Relaxed point defects in PtGe2 (Fm-3m)

Each is one defect in a periodic cell, named by the atoms that it adds and removes. Nearby atoms may have rearranged, and its site needn't be the most stable one. Unless it was free, the lattice is the bulk crystal's, which may come from another functional.

P in place of one Pt atom (Ge32PPt15), relaxed in r2SCAN:
48
Lattice="-6.0163 6.0163 -6.0163 6.0163 6.0163 -6.0163 6.0163 -6.0163 -6.0163" pbc="T T T"
Ge 4.486 4.484 -16.51
Pt 6.021 3.011 -15.036
Pt 3.012 6.019 -15.036
Ge 1.539 1.537 -13.564
Ge 4.527 1.51 -13.537
Ge 7.516 1.51 -13.537
Ge 1.512 4.525 -13.537
Ge 4.515 4.513 -13.524
Ge 1.512 7.513 -13.537
Pt 6.021 0.004 -12.03
Pt 3.014 3.012 -12.03
Pt 0.006 6.019 -12.03
Ge 1.539 -1.532 -10.496
Ge 4.527 -1.504 -10.524
Ge 7.515 -1.503 -10.523
Ge -1.53 1.536 -10.497
Ge 1.539 1.537 -10.498
Ge 4.527 1.51 -10.524
Ge 7.517 1.51 -10.524
Ge -1.501 4.525 -10.524
Ge 1.513 4.525 -10.523
Ge 4.515 4.513 -10.537
Ge -1.501 7.513 -10.523
Ge 1.512 7.514 -10.524
Pt 6.021 -3.003 -9.022
Pt 3.014 0.004 -9.023
Pt 0.007 3.011 -9.023
Pt 6.022 3.009 -9.025
Pt -3.002 6.02 -9.022
Pt 3.013 6.02 -9.024
Ge -4.475 4.483 -7.55
Ge 4.486 4.483 -7.551
Ge 4.486 -4.478 -7.549
Ge 1.512 -1.503 -7.509
Ge 4.514 -1.49 -7.522
Ge -1.501 1.51 -7.509
Ge 1.513 1.511 -7.509
Ge 4.515 1.496 -7.521
Ge -1.488 4.512 -7.522
Ge 1.498 4.513 -7.521
Pt 3.012 -3.002 -6.015
Pt 0.006 0.004 -6.014
Pt -3.001 3.01 -6.014
Pt 3.013 3.011 -6.013
P 6.017 6.012 -6.02
Ge 1.512 -1.503 -4.52
Ge -1.501 1.51 -4.52
Ge 1.512 1.511 -4.519

P in place of one Ge atom (Ge31PPt16), relaxed in r2SCAN:
48
Lattice="-6.0163 6.0163 -6.0163 6.0163 6.0163 -6.0163 6.0163 -6.0163 -6.0163" pbc="T T T"
Ge 4.531 4.529 -16.521
Pt 6.001 2.995 -15.019
Pt 2.997 5.999 -15.019
Ge 7.525 1.507 -13.535
Ge 4.472 4.47 -13.489
Ge 1.509 7.523 -13.535
Pt 0.057 0.055 -11.979
Pt 2.963 2.961 -11.98
Pt 6.002 6 -12.014
Ge 7.525 -1.501 -10.526
P 1.51 1.507 -10.526
Ge 4.551 1.507 -10.527
Ge 7.526 1.507 -10.527
Ge 10.499 1.507 -10.526
Ge 1.509 4.549 -10.527
Ge 4.504 4.502 -10.504
Ge -1.499 7.523 -10.527
Ge 1.51 7.523 -10.527
Ge 1.509 10.497 -10.526
Pt 2.963 0.053 -9.073
Pt 0.056 2.96 -9.074
Pt 6.001 -2.986 -9.039
Pt 6.037 3.03 -9.003
Pt -2.983 5.999 -9.038
Pt 3.033 6.035 -9.003
Ge 4.472 -1.455 -7.564
Ge -1.453 4.469 -7.564
Ge 4.531 -4.488 -7.505
Ge 1.487 -1.488 -7.532
Ge 7.503 -1.515 -7.505
Ge -1.485 1.485 -7.532
Ge 1.509 1.507 -7.485
Ge 4.504 1.529 -7.532
Ge -4.486 4.529 -7.505
Ge 1.531 4.502 -7.532
Ge 4.564 4.562 -7.472
Ge -1.512 7.501 -7.505
Pt 2.998 -2.985 -6.035
Pt 6.002 0.019 -6.034
Pt -2.983 2.995 -6.035
Pt 3.033 3.031 -5.999
Pt 0.021 6 -6.034
Ge 1.509 -1.501 -4.51
Ge 4.531 -1.515 -4.532
Ge -1.499 1.507 -4.51
Ge 1.51 1.507 -4.51
Ge -1.512 4.528 -4.533
Ge 1.509 1.507 -1.536
